Relaxed surfaces of Sr2SiCuI (P63/mmc)

Miller indices refer to the conventional cell with roughly a = 4.2 Å, c = 18.0 Å. A slab's termination, or an adsorbate's site, needn't be the most stable one. Unless it was free, the lattice is the bulk crystal's, which may come from another functional.

A (0001) slab (4 Cu, 4 I, 4 Si and 8 Sr atoms), relaxed in r2SCAN+rVV10:
20
Lattice="4.3624 0 0 0 7.5559 0 0 0 32.6427" pbc="T T F"
I 0 0.058 7.837
Sr 2.181 6.386 10.039
Sr 0 2.433 10.138
Cu 2.181 3.788 11.944
Si 0 5.027 11.954
Cu 0 7.544 12.046
Si 2.181 1.266 12.068
Sr 0 2.536 13.932
Sr 2.181 6.277 13.883
I 2.181 3.792 16.331
I 0 7.542 16.312
Sr 2.181 1.242 18.71
Sr 0 5.057 18.76
Si 0 2.512 20.575
Cu 2.181 3.79 20.597
Si 2.181 6.307 20.688
Cu 0 7.546 20.698
Sr 2.181 1.345 22.505
Sr 0 4.948 22.604
I 2.181 3.72 24.806

A (10-15) slab (20 Cu, 20 I, 20 Si and 40 Sr atoms), relaxed in r2SCAN+rVV10:
100
Lattice="4.3624 0 0 0 51.152 0 0 0 28.135" pbc="T T F"
I 0 6.05 7.569
Sr 2.181 8.351 8.444
Sr 0 34.007 8.491
Cu 2.181 11.396 8.677
Cu 0 37.025 8.677
Sr 2.181 39.299 8.95
Sr 0 13.694 8.954
I 0 17.156 9.037
I 2.181 42.76 9.033
Si 0 23.67 9.072
Si 2.181 49.265 9.084
Sr 0 0.25 9.197
Si 0 10.671 9.237
Sr 0 20.623 9.215
Sr 2.181 25.788 9.186
Si 2.181 36.245 9.195
Sr 2.181 46.224 9.209
Cu 2.181 22.785 9.767
Cu 0 48.385 9.772
I 0 28.547 9.987
I 2.181 2.918 10.053
Cu 0 8.728 10.814
Cu 2.181 34.249 10.76
Sr 0 5.529 10.892
Sr 2.181 31.085 10.982
Sr 2.181 10.942 11.538
Si 2.181 20.941 11.494
Sr 0 36.518 11.517
Si 0 46.533 11.493
Si 2.181 7.801 11.608
I 2.181 14.398 11.625
Si 0 33.347 11.588
I 0 39.987 11.647
Sr 2.181 17.82 11.681
Sr 0 43.406 11.664
Sr 0 23.227 12.056
Sr 2.181 48.819 12.068
Cu 0 20.04 12.331
Cu 2.181 45.631 12.321
I 0 0.26 12.72
I 2.181 25.85 12.69
Cu 2.181 5.94 13.262
Cu 0 31.506 13.287
Sr 2.181 2.804 13.517
Sr 0 28.368 13.53
Sr 0 8.132 13.88
Sr 2.181 33.706 13.86
Si 0 18.215 14.021
Si 2.181 43.805 14.004
Si 0 5.035 14.114
I 0 11.625 14.067
Si 2.181 30.596 14.131
I 2.181 37.201 14.067
Sr 0 15.117 14.255
Sr 2.181 40.695 14.275
Sr 2.181 20.445 14.618
Sr 0 46.034 14.605
Cu 0 42.895 14.848
Cu 2.181 17.309 14.873
I 0 22.989 15.415
I 2.181 48.552 15.445
Cu 0 3.209 15.804
Cu 2.181 28.77 15.814
Sr 0 0.022 16.079
Sr 2.181 25.583 16.067
Sr 2.181 5.429 16.454
I 2.181 8.851 16.51
Si 2.181 15.448 16.527
Sr 0 30.995 16.471
I 0 34.415 16.488
Si 0 41.054 16.547
Si 2.181 2.308 16.641
Sr 2.181 12.307 16.597
Si 0 27.868 16.642
Sr 0 37.883 16.618
Sr 0 17.72 17.243
Sr 2.181 43.316 17.153
Cu 0 14.521 17.321
Cu 2.181 40.152 17.375
I 2.181 20.331 18.082
I 0 45.855 18.148
Cu 2.181 0.464 18.368
Cu 0 26.016 18.363
Sr 0 2.626 18.92
Si 0 12.578 18.898
Sr 0 22.999 18.938
Sr 2.181 28.178 18.926
Si 2.181 38.157 18.939
Sr 2.181 48.613 18.949
I 0 6.094 19.098
Si 2.181 25.136 19.051
I 2.181 31.642 19.102
Si 0 50.732 19.063
Sr 0 9.556 19.181
Sr 2.181 35.102 19.185
Cu 2.181 11.853 19.458
Cu 0 37.376 19.458
Sr 0 40.394 19.644
Sr 2.181 14.899 19.691
I 0 17.2 20.566

A (10-16) slab (10 Cu, 10 I, 10 Si and 20 Sr atoms), relaxed in r2SCAN+rVV10 with the first 16 atoms held:
50
Lattice="4.3624 0 0 0 28.4804 0 0 0 26.8363" pbc="T T F"
Si 2.181 6.827 11.893
Sr 2.181 9.979 11.876
I 2.181 13.446 12.275
I 0 27.686 12.275
Sr 2.181 16.913 12.673
Si 2.181 20.065 12.656
Sr 2.181 1.671 13.435
Cu 2.181 4.823 13.418
Cu 0 19.063 13.418
Sr 0 22.214 13.401
Si 0 3.82 14.181
Sr 0 6.972 14.164
I 0 10.439 14.562
I 2.181 24.679 14.562
Si 0 17.058 14.943
Sr 0 13.907 14.96
I 0 5.306 7.717
Sr 2.181 23.044 8.062
Si 2.181 26.056 8.339
Sr 2.181 7.537 8.737
Sr 0 28.153 8.748
Cu 0 25.085 8.923
Cu 2.181 10.595 9.063
Si 0 9.85 9.591
Sr 0 12.897 9.578
I 2.181 2.122 9.963
I 0 16.396 9.985
Si 0 22.977 10.342
Sr 0 19.82 10.354
Sr 0 4.599 11.02
Cu 0 7.793 11.12
Cu 2.181 21.997 11.073
Sr 2.181 25.214 11.228
Sr 0 27.175 15.575
Cu 0 1.877 15.703
Sr 2.181 19.281 15.735
Cu 2.181 16.133 15.752
Si 2.181 0.878 16.426
Sr 2.181 4.111 16.633
I 2.181 7.56 16.781
I 0 21.702 16.954
Sr 2.181 10.942 17.231
Si 2.181 14.035 17.286
Cu 0 13.239 17.746
Cu 2.181 27.353 17.935
Sr 0 16.263 18.039
Sr 2.181 24.311 18.057
Si 0 26.413 18.49
Sr 0 1.001 18.744
I 0 4.246 19.166

A (10-15) slab (10 Cu, 10 I, 10 Si and 20 Sr atoms), relaxed in r2SCAN+rVV10 with the first 15 atoms held:
50
Lattice="4.3624 0 0 2.1812 25.576 0 0 0 27.4982" pbc="T T F"
I 4.362 23.018 12.157
Cu 4.362 3.138 12.794
Sr 0 0.001 13.093
Si 2.181 15.461 13.218
Sr 2.181 5.345 13.344
I 2.181 8.834 13.431
Sr 2.181 12.324 13.517
Si 2.181 2.208 13.643
Sr 4.362 17.668 13.769
Cu 4.362 14.531 14.067
I 2.181 20.227 14.704
Cu 2.181 0.348 15.341
Sr 4.362 22.786 15.64
Si 4.362 12.671 15.765
Sr 4.362 2.555 15.891
Sr 4.362 5.546 7.956
Cu 4.362 8.567 8.049
Sr 2.181 10.854 8.249
I 2.181 14.365 8.266
Sr 2.181 17.887 8.423
Si 2.181 20.948 8.368
Si 2.181 7.798 8.587
Sr 4.362 23.073 8.617
Cu 4.362 20.05 9.025
I 4.362 0.189 9.496
Cu 2.181 5.842 10.22
Sr 2.181 2.69 10.499
Si 4.362 18.173 10.688
Sr 4.362 8.125 10.902
I 4.362 11.595 10.915
Sr 4.362 15.029 10.878
Si 4.362 4.959 11.074
Sr 2.181 20.457 11.344
Cu 2.181 17.265 11.517
I 4.362 6.049 15.943
Sr 4.362 9.531 15.932
Si 2.181 25.041 16.191
Sr 2.181 14.967 16.443
Cu 2.181 11.761 16.589
I 4.362 17.552 17.28
Cu 2.181 23.183 17.912
Si 2.181 9.838 18.221
Sr 2.181 20.142 18.327
I 2.181 3.302 18.528
Sr 4.362 25.369 18.462
Sr 2.181 6.81 18.562
Si 4.362 22.295 18.597
Cu 4.362 9.131 18.798
Sr 4.362 12.187 18.951
I 2.181 14.501 19.779

A (10-16) slab (10 Cu, 10 I, 10 Si and 20 Sr atoms), relaxed in r2SCAN+rVV10 with the first 20 atoms held:
50
Lattice="4.3624 0 0 0 28.4804 0 0 0 26.4551" pbc="T T F"
Cu 0 2.61 11.131
Sr 0 5.761 11.114
Sr 2.181 13.698 11.148
Cu 2.181 16.85 11.131
Si 0 15.848 11.893
Sr 0 18.999 11.876
I 2.181 8.226 12.275
I 0 22.467 12.275
Si 0 0.605 12.656
Sr 0 25.934 12.673
Sr 2.181 2.754 13.401
Sr 0 10.692 13.435
Cu 0 13.843 13.418
Cu 2.181 28.083 13.418
Si 2.181 12.841 14.181
Sr 2.181 15.992 14.164
I 0 5.22 14.562
I 2.181 19.46 14.562
Si 2.181 26.079 14.943
Sr 2.181 22.927 14.96
I 0 0.178 7.676
I 2.181 14.307 7.794
Sr 0 3.434 8.053
Si 0 6.525 8.227
Sr 2.181 8.668 8.736
Sr 0 16.55 8.738
Cu 2.181 5.594 8.81
Cu 0 19.614 9.072
Si 2.181 18.88 9.588
Sr 2.181 21.94 9.612
I 0 11.143 9.997
I 2.181 25.341 10.059
Sr 2.181 0.34 10.2
Si 2.181 3.561 10.381
Sr 2.181 7.701 15.603
Sr 0 28.305 15.719
Cu 2.181 10.916 15.77
Cu 0 25.149 15.754
Si 0 9.936 16.505
Sr 0 13.091 16.474
I 0 16.495 16.853
I 2.181 2.197 16.976
Sr 0 19.98 17.263
Si 0 23.066 17.285
Cu 2.181 22.259 17.755
Cu 0 7.825 17.913
Sr 2.181 25.281 18.029
Sr 0 4.772 18.054
Si 2.181 6.842 18.493
Sr 2.181 9.855 18.775

A (10-15) slab (10 Cu, 10 I, 10 Si and 20 Sr atoms), relaxed in r2SCAN+rVV10 with the first 19 atoms held:
50
Lattice="4.3624 0 0 2.1812 25.576 0 0 0 28.5595" pbc="T T F"
Cu 4.362 8.718 12.369
Sr 4.362 5.581 12.668
Si 2.181 21.041 12.794
Sr 2.181 10.926 12.92
I 2.181 14.415 13.006
Sr 2.181 17.904 13.093
Si 2.181 7.788 13.218
Sr 4.362 23.249 13.344
Cu 4.362 20.111 13.643
I 4.362 0.232 14.28
Cu 2.181 5.928 14.916
Sr 2.181 2.791 15.215
Si 4.362 18.251 15.341
Sr 4.362 8.135 15.467
I 4.362 11.625 15.553
Sr 4.362 15.114 15.64
Si 4.362 4.998 15.765
Sr 2.181 20.458 15.891
Cu 2.181 17.321 16.19
Si 4.362 1.066 7.957
Sr 2.181 23.61 7.962
Sr 2.181 3.152 8.182
Cu 2.181 0.134 8.639
I 4.362 5.828 9.032
Sr 2.181 8.285 10.062
Cu 2.181 11.316 10.065
Si 4.362 23.748 10.24
Sr 4.362 13.644 10.339
I 4.362 17.166 10.478
Sr 4.362 20.601 10.523
Si 4.362 10.577 10.634
Sr 4.362 0.476 10.904
Cu 2.181 22.832 11.054
I 2.181 3.075 11.753
I 4.362 22.96 16.797
Cu 4.362 3.181 17.444
Sr 2.181 25.559 17.627
Si 2.181 15.466 17.93
I 2.181 8.947 18.01
Si 2.181 2.245 18.249
Sr 2.181 5.488 18.184
Sr 2.181 12.381 18.19
Cu 4.362 14.727 18.486
Sr 4.362 17.762 18.504
I 2.181 20.245 19.52
Cu 2.181 0.386 19.934
Sr 4.362 22.951 20.359
Sr 4.362 2.567 20.553
Si 2.181 25.067 20.59
I 4.362 5.839 20.693

A (10-16) slab (10 Cu, 10 I, 10 Si and 20 Sr atoms), relaxed in r2SCAN+rVV10 with the first 18 atoms held:
50
Lattice="4.3624 0 0 0 28.4804 0 0 0 26.8363" pbc="T T F"
Sr 0 13.907 11.529
Si 0 17.058 11.512
Cu 0 1.816 12.275
Cu 2.181 16.056 12.275
Sr 2.181 19.207 12.257
Sr 0 27.145 12.292
Si 2.181 0.813 13.037
Sr 2.181 3.965 13.02
I 2.181 7.432 13.418
I 0 21.673 13.418
Sr 2.181 10.9 13.816
Si 2.181 14.051 13.799
Sr 0 16.2 14.545
Cu 0 13.049 14.562
Sr 2.181 24.138 14.579
Cu 2.181 27.289 14.562
Sr 0 0.958 15.307
Si 0 26.287 15.324
Sr 0 4.693 7.711
Cu 0 7.684 8.03
Si 2.181 6.867 8.489
Sr 2.181 9.949 8.466
I 2.181 13.423 8.826
I 0 27.803 8.913
Sr 2.181 16.892 9.216
Si 2.181 19.972 9.353
Cu 0 19.041 9.934
Sr 0 22.124 9.929
Sr 2.181 1.525 9.952
Cu 2.181 4.744 9.962
Si 0 3.807 10.731
Sr 0 6.975 10.838
I 2.181 24.616 11.107
I 0 10.434 11.176
I 0 4.431 15.66
I 2.181 18.729 15.729
Sr 0 7.89 15.999
Si 0 11.058 16.105
Cu 2.181 10.12 16.874
Sr 2.181 13.34 16.884
Sr 0 21.221 16.907
Cu 0 24.304 16.903
Si 2.181 23.373 17.483
Sr 2.181 26.454 17.62
I 0 15.542 17.923
I 2.181 1.441 18.01
Si 2.181 7.997 18.347
Sr 2.181 4.915 18.37
Cu 0 7.181 18.806
Sr 0 10.171 19.125

A (10-17) slab (10 Cu, 10 I, 10 Si and 20 Sr atoms), relaxed in r2SCAN+rVV10 with the first 18 atoms held:
50
Lattice="4.3624 0 0 2.1812 31.5702 0 0 0 25.4125" pbc="T T F"
Si 2.181 18.667 10.967
Sr 2.181 21.811 11.178
Cu 4.362 2.354 11.311
Sr 4.362 5.499 11.522
I 2.181 25.241 11.827
Sr 2.181 13.413 12.131
Cu 2.181 16.557 12.343
Sr 2.181 28.67 12.475
Si 4.362 0.245 12.687
I 2.181 7.873 12.858
Si 4.362 15.502 13.03
Sr 4.362 18.647 13.242
Cu 4.362 30.76 13.374
Sr 2.181 2.334 13.586
I 4.362 22.076 13.89
Sr 4.362 10.248 14.195
Cu 4.362 13.392 14.406
Sr 4.362 25.506 14.539
I 4.362 0.157 7.679
Sr 2.181 19.704 7.972
Sr 4.362 3.369 8.292
Cu 2.181 22.69 8.44
Si 4.362 6.444 8.685
I 2.181 14.321 8.818
Si 4.362 21.85 8.831
Sr 4.362 24.937 9.096
Cu 2.181 5.488 9.184
Sr 2.181 8.554 9.427
I 4.362 28.272 9.846
Sr 4.362 16.447 10.01
Sr 2.181 0.147 10.217
Cu 4.362 19.634 10.228
Si 2.181 3.353 10.613
I 4.362 10.974 10.767
Si 4.362 28.682 14.834
I 4.362 4.75 14.94
Si 2.181 12.428 15.157
Sr 2.181 15.572 15.32
Cu 2.181 27.695 15.518
Sr 2.181 30.913 15.711
I 2.181 18.946 15.959
Sr 2.181 7.112 16.295
Cu 2.181 10.185 16.483
Sr 2.181 22.376 16.64
I 2.181 1.452 16.935
Si 2.181 25.457 16.887
Si 4.362 9.189 16.999
Cu 4.362 24.603 17.282
Sr 4.362 12.202 17.417
Sr 4.362 27.58 17.762
